Relaxed crystal structures

LaTaO4 (P21/c), relaxed in r2SCAN+rVV10:
{"group": "P2_1/c", "cell": {"a": 7.624, "b": 5.564, "c": 7.804, "beta": 101.42}, "sites": [["La", "4e", 0.1564, 0.2285, 0.4036], ["Ta", "4e", 0.3323, 0.734, 0.199], ["O", "4e", 0.1175, 0.5166, 0.1681], ["O", "4e", 0.1632, -0.0103, 0.1368], ["O", "4e", 0.333, 0.6654, 0.9479], ["O", "4e", 0.4461, 0.0844, 0.7908]]}

YTaO4 (P2/c), relaxed in r2SCAN+rVV10:
{"group": "P2/c", "cell": {"a": 5.107, "b": 5.433, "c": 5.296, "beta": 96.52}, "sites": [["Y", "2e", 0, 0.2344, 0.25], ["Ta", "2f", 0.5, 0.6952, 0.25], ["O", "4g", 0.2516, 0.0814, 0.5987], ["O", "4g", 0.2675, 0.4381, 0.9912]]}
